Relaxed structures: amorphous Sb40Se38S22

A learned potential made each cell by melting and quenching, and DFT then relaxed it at 0 K.

A cell of the glass, with its volume free (22 S, 40 Sb and 38 Se atoms), relaxed in r2SCAN+rVV10:
100
Lattice="14.4104 0 0 0 14.4104 0 0 0 14.4104" pbc="T T T"
Se 11.783 14.238 0.023
Se 1.901 7.889 0.247
Sb 10.427 11.93 0.386
Sb 4.713 4.037 0.529
Se 1.23 4.201 0.491
Sb 7.657 1.983 0.761
S 8.775 9.525 0.939
Sb 14.267 2.043 1.129
Sb 13.891 5.943 1.345
Se 8.28 13.184 1.287
Se 9.928 6.495 1.607
S 6.075 7.421 1.747
Se 5.35 1.733 1.762
Sb 10.585 4.002 1.835
Sb 7.129 10.955 1.999
Sb 13.897 12.215 2.333
S 2.464 12.255 2.48
Se 1.765 1.256 2.741
Se 11.422 11.217 2.669
S 14.299 9.865 2.89
S 12.72 4.394 2.998
Sb 2.286 9.941 3.141
Sb 8.004 7.06 3.316
Se 10.828 0.192 3.601
Se 0.617 6.696 3.577
S 3.569 4.151 3.756
Se 7.029 4.735 3.938
Sb 3.181 6.559 3.981
Sb 1.394 3.227 4.432
Se 8.142 10.721 4.43
Se 5.234 13.233 4.55
Sb 8.357 1.432 4.606
Se 13.968 13.314 4.737
Sb 5.566 10.61 4.887
Sb 2.498 13.14 5.083
Sb 12.163 1.916 5.183
Se 9.979 3.313 5.522
Sb 11.473 12.896 5.455
Se 2.422 10.584 5.735
Se 5.978 2.041 5.757
Se 12.072 9.295 5.888
S 5.615 7.564 6.072
Sb 5.801 4.989 6.314
S 2.254 6.51 6.283
Sb 13.315 7.059 6.445
Se 2.524 2.07 6.45
S 8.491 14.175 6.481
Sb 6.043 14.15 6.961
S 11.81 0.378 7.072
S 13.73 3.721 7.248
S 5.804 10.815 7.29
S 11.182 6.159 7.382
Sb 3.791 7.826 7.718
Sb 7.677 9.221 7.66
Se 7.861 5.286 7.844
Se 2.737 13.562 7.925
Sb 0.495 1.592 8.079
Sb 12.495 9.894 8.396
S 13.87 12 8.463
Sb 11.697 4.115 8.595
Se 0.018 8.133 8.562
Sb 8.467 2.035 8.765
Se 8.98 11.162 8.861
Sb 1.781 11.354 8.86
Se 4.188 5.584 9.073
Se 5.932 1.803 9.488
Se 6.354 8.641 9.85
Se 1.698 2.909 9.982
Sb 6.56 6.026 10.071
Se 10.351 7.846 10.061
Se 9.424 14.399 10.123
S 5.436 12.223 10.313
S 12.854 5.272 10.624
Se 12.596 1.41 10.691
Se 9.183 3.694 10.785
Sb 9.122 9.882 11.09
S 1.804 12.326 11.248
Sb 3.819 13.867 11.158
S 2.239 8.897 11.268
Se 11.261 11.368 11.574
Sb 6.263 3.086 11.787
Sb 14.251 3.101 11.77
Sb 12.96 9.401 11.763
Sb 10.072 1.577 12.082
Sb 10.916 6.063 12.13
Sb 2.459 6.704 12.434
Sb 6.519 12.171 12.529
Sb 13.402 13.588 12.477
S 7.395 1.068 12.839
Se 3.888 2.733 12.807
Se 5.014 6.413 12.762
Sb 2.261 10.284 13.29
S 12.059 7.855 13.433
Se 0.928 0.726 13.485
S 4.584 13.343 13.461
Se 5.437 10.04 13.679
Se 14.053 10.89 13.66
Se 11.77 3.904 13.932
Sb 7.065 8.026 13.985
S 7.152 4.272 14.323

A cell of the glass, with its volume free (22 S, 40 Sb and 38 Se atoms), relaxed in r2SCAN+rVV10:
100
Lattice="14.4589 0 0 0 14.4589 0 0 0 14.4589" pbc="T T T"
Se 11.719 2.258 0.266
Sb 6.8 0.692 0.554
S 5.351 2.701 0.607
S 0.2 14.095 0.724
Sb 12.19 4.705 1.135
Se 12.497 7.947 1.247
Sb 12.896 12.442 1.166
Sb 3.244 1.702 1.472
S 2.102 3.85 1.477
S 1.813 8.282 1.946
S 5.43 13.565 1.882
Sb 4.5 6.546 2.263
Sb 9.061 13.447 2.346
Se 6.969 5.788 2.547
S 10.493 10.753 2.618
Se 8.138 1.459 2.682
Sb 10.254 8.251 2.774
Se 5.248 9.07 2.902
Se 10.284 4.905 3.009
Sb 2.869 10.292 2.971
Sb 14.133 8.236 3.237
Se 11.205 14.061 3.645
S 14.137 5.816 3.85
Sb 2.257 4.194 3.984
Se 0.448 2.339 4.262
Sb 14.266 13.752 4.289
Sb 6.075 14.198 4.266
Se 4.39 2.67 4.358
S 8.001 12.662 4.434
S 2.223 13.412 4.566
Sb 11.244 3.27 4.778
Se 13.705 11.223 4.762
Sb 11.132 11.662 4.856
Se 8.101 8.728 4.984
Se 11.456 8.322 5.106
S 2.308 9.653 5.294
Se 5.21 11.825 5.32
S 4.332 6.422 5.358
Sb 5.907 4.493 5.593
Sb 5.579 8.603 5.645
Se 8.927 2.957 5.862
Sb 13.974 6.297 6.277
Sb 9.503 6.905 6.329
Sb 2.846 11.869 6.378
S 13.093 14.313 6.431
Se 11.929 4.793 6.849
Sb 9.3 0.49 6.866
Sb 14.428 2.42 6.897
Se 1.441 4.72 7.064
Se 6.741 0.566 7.409
Se 1.985 0.95 7.725
Se 4.914 3.522 7.783
Se 6.751 6.878 7.89
Sb 14.267 12.634 8.047
S 9.09 12.23 8.165
S 10.091 8.099 8.374
Se 12.232 11.037 8.446
Se 3.894 9.544 8.687
Sb 6.704 12.734 8.76
Se 10.185 1.429 9.129
Sb 4.584 5.718 9.09
Sb 1.48 8.701 9.129
S 9.619 4.859 9.658
Sb 8.464 7.016 9.916
Se 13.675 2.803 10.007
Sb 8.001 2.974 10.033
S 13.632 13.95 10.003
Sb 1.14 1.051 10.181
S 2.672 3.816 10.243
Se 0.969 10.956 10.244
Sb 0.521 5.042 10.334
Sb 9.979 13.163 10.262
Se 3.896 13.072 10.403
Sb 12.717 10.692 11.027
Se 7.529 13.704 11.007
S 5.181 1.797 11.148
Se 12.872 8.061 11.08
Se 6.083 5.178 11.157
S 2.241 7.561 11.199
Sb 3.859 10.497 11.234
Se 9.899 10.465 11.181
Se 6.376 9.776 11.275
Sb 4.057 3.554 12.376
Se 8.608 2.512 12.539
Sb 11.01 3.482 12.556
Sb 4.606 14.231 12.629
Sb 0.315 7.712 12.834
Se 0.106 5.114 12.92
Sb 1.029 12.789 13.224
Se 2.471 1.268 13.351
Sb 10.118 10.792 13.76
Se 11.101 13.224 13.828
S 10.657 5.571 13.884
Se 8.378 7.989 13.949
Sb 6.399 9.664 13.869
Se 3.332 11.969 13.998
Se 14.189 10.697 14.146
S 4.817 6.732 14.245
S 7.871 11.608 14.268
Sb 7.073 5.743 14.376

A cell of the glass, with its volume free (22 S, 40 Sb and 38 Se atoms), relaxed in r2SCAN+rVV10:
100
Lattice="14.3815 0 0 0 14.3815 0 0 0 14.3815" pbc="T T T"
Se 12.912 9.216 0
Se 5.812 5.7 0.355
Sb 8.116 8.244 0.528
Se 10.586 5.919 0.57
Sb 3.431 13.485 0.676
Se 2.95 7.267 0.774
Sb 12.322 2.74 1.112
Sb 7.251 11.792 1.153
Sb 7.448 3.872 1.298
Sb 12.983 6.804 1.318
Sb 11.805 11.058 1.409
Se 12.906 0.292 1.739
Sb 3.791 4.718 1.699
Sb 1.154 9.383 1.799
S 5.642 13.612 1.769
Se 2.522 1.061 2.097
Sb 4.787 8.473 2.146
Se 10.19 2.553 2.668
S 5.665 2.951 2.677
S 13.735 4.103 2.674
S 14.137 11.442 2.678
S 3.309 10.356 2.786
Se 9.487 13.232 2.996
Se 10.852 9.465 3.28
Se 7.162 10.378 3.534
Sb 11.37 0.483 3.843
Sb 2.053 13.634 3.911
Se 7.687 5.898 4.027
Se 0.595 7.793 3.964
Se 3.825 5.778 4.107
Se 11.425 6.274 4.634
Sb 5.708 12.283 4.714
S 0.331 0.679 4.816
Sb 13.326 10.139 4.844
Sb 9.749 11.394 4.819
Sb 12.574 3.925 4.935
Sb 5.836 4.395 5.042
Sb 2.569 8.772 5.454
S 12.013 12.257 5.613
Se 1.295 11.033 5.899
Se 3.77 14.353 5.941
Sb 9.325 5.815 6.073
Se 9.157 2.278 6.185
Se 0.315 4.598 6.267
S 4.93 10.687 6.48
Se 7.502 13.129 6.477
Sb 6.799 1.243 6.612
Se 8.933 8.345 6.7
Sb 0.255 14.272 7.153
S 12.695 1.352 7.272
S 5.944 5.677 7.36
Se 12.827 8.635 7.423
S 1.868 7.674 7.611
Sb 3.485 12.349 7.636
Se 11.607 4.436 8.028
Sb 11.054 10.47 8.12
Se 1.757 1.693 8.283
Sb 14.03 3.258 8.487
Sb 10.271 2.323 8.569
Sb 4.042 4.738 8.604
Sb 0.605 9.603 8.623
Sb 4.781 8.295 8.747
Sb 8.557 7.767 9.248
S 12.757 11.818 9.325
S 5.136 13.264 9.332
Se 9.037 12.664 9.426
S 8.173 3.574 9.483
Sb 6.803 1.336 9.617
Se 6.863 9.637 9.688
S 3.351 9.864 10.105
Se 4.724 2.718 10.172
Se 0.667 5.058 10.185
S 10.456 9.083 10.161
Sb 11.272 13.634 10.235
Se 1.576 12.804 10.303
Se 4.617 6.393 10.522
Se 13.142 1.965 10.688
S 14.361 8.6 10.842
S 10.687 5.324 11.091
Sb 3.974 12.522 11.421
Sb 1.231 1.145 11.808
Sb 8.898 11.267 11.785
Sb 8.754 4.005 11.918
Sb 2.193 8.442 11.856
Sb 0.082 11.746 12.208
Se 10.172 1.825 12.264
Sb 13.629 4.28 12.278
S 8.23 7.345 12.626
Sb 10.724 7.222 12.656
Se 10.998 12.605 12.653
Se 7.165 13.125 12.695
Se 3.859 0.475 12.85
Se 2.152 10.622 13.434
S 0.098 13.94 13.364
Se 1.001 2.957 13.698
Se 6.715 2.193 13.758
S 0.006 6.375 13.777
Sb 8.668 0.52 13.984
Se 5.851 9.748 14.356
S 9.509 10.169 14.368

A cell of the glass, with its volume free (22 S, 40 Sb and 38 Se atoms), relaxed in r2SCAN+rVV10:
100
Lattice="14.4134 0 0 0 14.4134 0 0 0 14.4134" pbc="T T T"
Se 3.704 0.306 0.157
Sb 3.507 3.687 0.173
Sb 0.64 6.217 0.265
S 11.271 9.396 0.446
Sb 5.771 9.249 0.468
Se 0.553 2.038 0.728
S 0.602 12.689 0.748
Sb 7.568 12.911 0.857
Sb 11.128 6.643 1.023
Se 3.763 10.793 1.071
Sb 6.659 2.114 1.335
Se 11.384 3.725 1.293
Se 3.361 5.977 1.378
Sb 7.21 5.872 1.461
Se 7.689 10.499 1.8
S 9.321 14.153 2.013
Sb 13.451 14.163 2.015
Se 4.316 2.534 2.519
Se 14.203 7.077 2.667
Se 8.012 3.778 2.806
S 8.507 7.439 2.93
Sb 1.894 8.608 2.88
S 5.897 13.643 2.916
Se 12.026 12.009 2.978
Sb 3.609 12.68 3.123
Sb 13.005 3.542 3.312
S 0.64 0.179 3.853
Sb 4.495 4.8 3.941
Sb 5.164 8.914 4.116
S 0.974 10.545 4.111
Se 11.616 1.497 4.228
Sb 13.008 9.939 4.224
Sb 9.922 13.543 4.366
Se 2.149 3.973 4.715
Se 11.715 5.183 4.822
Se 8.377 11.374 4.796
S 3.18 7.629 4.865
S 4.305 11.064 4.967
Sb 8.522 6.827 5.319
S 7.974 0.704 5.353
Se 10.33 8.622 5.389
Sb 6.283 13.198 5.476
Sb 13.408 0.246 5.687
Se 3.644 14.351 5.653
Se 5.59 3.209 5.822
Se 6.598 8.463 6.224
S 13.871 7.622 6.413
Sb 3.256 2.426 6.517
Sb 13.79 5.088 6.514
S 12.63 10.804 6.561
S 14.213 2.164 6.954
Sb 9.082 11.221 7.347
Se 10.06 2.817 7.445
Se 10.578 13.398 7.453
Sb 11.933 8.656 7.56
Sb 7.891 4.421 7.831
Sb 8.58 0.652 7.897
Sb 1.47 13.823 7.896
Se 6.955 12.366 8.218
S 5.298 5.915 8.258
Sb 1.651 8.278 8.346
S 2.23 11.497 8.318
S 12.424 5.056 8.646
S 1.64 5.775 8.6
Se 8.932 6.559 8.963
Sb 12.319 2.617 9.319
S 3.223 0.196 9.47
Se 13.799 13.702 9.515
Sb 6.576 7.611 9.553
Se 13.958 8.912 9.776
Se 7.151 3.03 9.876
Sb 3.991 12.298 9.886
Sb 5.002 4.476 10.263
Se 3.427 8.807 10.286
Sb 0.136 5.513 10.528
Se 9.991 14.367 10.557
Se 0.303 2.944 10.7
Sb 0.128 11.568 10.723
Sb 8.225 12.429 11.132
Se 10.775 3.68 11.341
Se 10.262 8.988 11.262
S 6.1 6.266 11.599
Se 6.309 14.113 11.635
Se 2.424 5.376 12.186
Se 2.729 11.926 12.217
Se 12.477 11.867 12.171
Sb 9.813 1.613 12.549
Se 6.242 10.066 12.454
Sb 12.49 9.252 12.648
Sb 3.382 7.737 12.677
Se 12.571 6.324 13.321
S 11.993 0.832 13.408
S 9.35 12.14 13.423
Sb 13.027 3.06 13.533
Sb 9.076 9.545 13.538
Sb 4.964 12.637 13.468
Sb 1.331 14.367 13.53
Se 6.054 3.755 13.786
S 1.228 8.449 13.817
Se 8.999 6.135 13.974

A cell of the glass, with its volume free (22 S, 40 Sb and 38 Se atoms), relaxed in r2SCAN+rVV10:
100
Lattice="14.4168 0 0 0 14.4168 0 0 0 14.4168" pbc="T T T"
Sb 3.03 0.329 0.1
Se 10.401 7.138 0.109
S 6.166 0.996 0.248
S 11.524 1.593 0.281
Se 6.585 4.651 0.442
Se 6.988 8.065 0.379
Se 0.396 14.293 0.652
Se 3.588 6.544 0.755
Sb 12.895 7.514 0.8
Sb 4.46 8.94 0.949
Se 3.394 12.205 1.514
Sb 11.905 13.885 1.625
Sb 0.766 11.537 1.802
Sb 8.076 3.056 1.852
Se 1.432 9.018 1.854
S 12.185 11.308 2.2
Se 9.348 13.963 2.209
Se 14.278 3.147 2.362
S 7.426 10.746 2.698
Sb 11.828 3.996 2.788
Sb 7.92 8.381 3.329
Se 10.674 8.723 3.343
Sb 4.636 13.554 3.431
S 2.589 0.575 3.534
S 8.718 4.876 3.528
Se 6.368 2.271 3.639
Sb 4.759 5.866 3.593
S 5.145 8.284 3.68
Sb 9.206 12.063 3.968
Sb 13.115 0.655 4.066
Se 2.239 6.225 4.162
Se 0.662 12.247 4.306
S 11.241 2.219 4.403
Se 12.844 5.732 4.446
Sb 2.276 8.843 4.433
Sb 12.707 11.268 4.649
Sb 3.219 2.567 4.806
S 14.304 8.597 5.072
S 4.061 11.936 5.14
Sb 10.617 6.859 5.206
S 11.694 13.454 5.342
Sb 7.602 3.702 5.465
Se 7.574 13.375 5.498
S 1.025 2.612 6.008
Se 5.851 5.532 6.023
Se 7.956 8.78 5.953
Se 4.619 1.333 6.585
Sb 9.97 10.261 6.656
Sb 6.453 11.386 6.841
Sb 3.107 13.575 6.934
Sb 1.769 4.683 7.126
S 2.719 7.964 7.194
S 11.432 8.276 7.177
Sb 0.258 8.588 7.506
S 13.911 5.528 7.692
Sb 11.911 2.484 7.928
Se 9.597 5.282 7.911
Se 1.184 11.086 7.977
S 13.162 0.347 8.298
Se 9.553 1.494 8.401
Se 5.042 12.863 8.549
Se 8.495 11.095 8.618
Se 6.181 7.737 9.128
Sb 3.001 9.592 9.091
Sb 4.823 5.477 9.234
Se 6.329 3.308 9.27
Sb 9.362 7.364 9.452
Se 2.003 3.767 9.582
S 2.064 14.113 9.561
Sb 8.88 3.58 9.845
Sb 14.288 5.278 10.139
Se 12.184 10.79 10.061
Sb 0.105 1.166 10.206
Se 12.338 3.33 10.415
Se 1.355 8.006 10.374
Se 11.808 7.199 10.675
Sb 11.384 13.183 10.833
Sb 3.821 0.692 10.959
Se 7.295 13.845 11.133
S 8.415 6.2 11.484
S 4.608 5.571 11.748
Sb 6.41 7.771 11.815
S 7.961 9.982 11.755
Sb 5.984 11.695 11.763
Se 13.609 13.856 11.922
Sb 11.335 9.7 12.255
Se 2.489 2.217 12.604
Sb 11.097 5.511 12.616
Sb 2.64 6.959 12.611
S 3.549 13.241 12.609
Se 8.821 2.336 12.711
Se 3.742 9.294 12.679
Sb 6.268 2.879 13.009
Se 10.786 12.285 13.255
Se 13.585 9.391 13.509
Sb 8.159 14.284 13.549
Se 13.553 5.466 13.653
S 6.424 11.873 14.207
Sb 13.844 2.231 14.336
Sb 8.308 10.262 14.322

A cell of the glass, with its volume free (22 S, 40 Sb and 38 Se atoms), relaxed in r2SCAN+rVV10:
100
Lattice="14.3539 0 0 0 14.3539 0 0 0 14.3539" pbc="T T T"
Sb 3.9 13.781 0.047
Sb 10.122 12.389 0.205
S 2.355 9.685 0.306
Sb 11.913 2.231 0.366
Sb 10.026 8.415 0.364
Sb 12.578 5.909 0.756
S 6.025 7.6 1.092
Se 0.685 3.122 1.182
S 2.827 6.116 1.366
Sb 1.114 7.95 1.571
Sb 6.518 11.204 1.584
Se 6.872 13.797 1.644
Se 11.012 4.145 1.908
S 9.018 10.831 1.886
Se 12.418 0.386 2.133
Sb 7.254 5.709 2.098
Se 11.831 7.929 2.172
S 3.599 12.502 2.151
Sb 0.61 0.916 2.633
Se 3.859 1.758 2.994
Sb 1.761 4.341 3.233
Se 8.615 7.413 3.481
S 2.296 8.629 3.647
Se 14.164 5.985 3.739
Sb 5.156 13.862 3.683
Se 5.337 5.492 3.899
Se 6.283 10.865 4.191
Se 12.233 11.178 4.274
Sb 8.876 10.83 4.726
Sb 0.937 11.333 4.696
Se 9.16 13.47 4.658
Se 0.292 2.451 4.83
Se 6.936 1.786 5.019
Sb 4.783 3.052 5.084
Sb 12.403 3.874 5.114
Sb 12.016 13.688 5.186
S 8.985 4.837 5.488
S 11.968 7.954 5.511
S 0.413 13.665 5.48
Sb 1.137 7.44 5.591
Sb 7.239 6.599 5.652
Se 3.358 11.97 5.807
S 2.473 5.45 6.242
Se 10.878 2.02 6.269
Se 3.998 8.349 6.455
Sb 12.201 10.11 6.757
S 0.363 10.35 6.888
Se 2.993 1.299 7.07
Sb 8.411 3.2 7.254
Sb 9.077 13.634 7.342
Se 13.509 4.597 7.438
Sb 11.094 6.537 7.363
Se 8.606 11.09 7.4
S 11.683 13.07 7.505
Sb 1.927 13.298 7.536
S 8.897 7.926 7.575
Sb 5.139 10.343 7.71
Se 6.307 4.887 7.914
Se 6.157 13.468 7.963
Sb 3.59 6.523 8.262
Sb 5.082 1.321 8.638
Sb 11.987 2.827 8.909
Se 12.523 8.058 9.036
S 1.679 7.814 9.149
Se 9.85 4.363 9.339
Sb 7.708 6.711 9.377
Se 3.371 11.11 9.495
Se 5.835 8.566 9.709
S 0.029 0.958 9.787
Sb 0.202 6.092 10.152
Se 10.366 0.556 10.344
Se 2.113 4.116 10.337
S 10.88 11.249 10.281
Sb 12.686 13.566 10.548
Se 3.774 0.426 10.751
Sb 8.491 10.836 10.753
Sb 5.126 12.571 10.822
Se 12.668 3.864 11.429
Sb 11.808 9.214 11.397
Se 9.238 8.464 11.519
Sb 0.505 2.481 11.643
Se 0.289 11.148 11.587
Se 7.096 1.552 11.704
Sb 5.652 3.781 11.769
Sb 9.496 2.429 12.079
Se 3.979 6.6 12.059
Sb 2.108 9.168 12.238
Se 0.303 7.29 12.593
Se 7.601 5.243 12.749
Se 8.116 12.307 12.907
Sb 6.243 7.485 13.035
S 4.18 11.763 13.015
S 12.55 13.766 13.009
S 11.033 6.601 13.301
Sb 2.493 4.923 13.503
S 11.46 10.367 13.936
Sb 14.305 12.221 13.931
S 1.461 14.184 13.925
Se 4.458 3.275 14.017
S 9.66 1.305 14.293
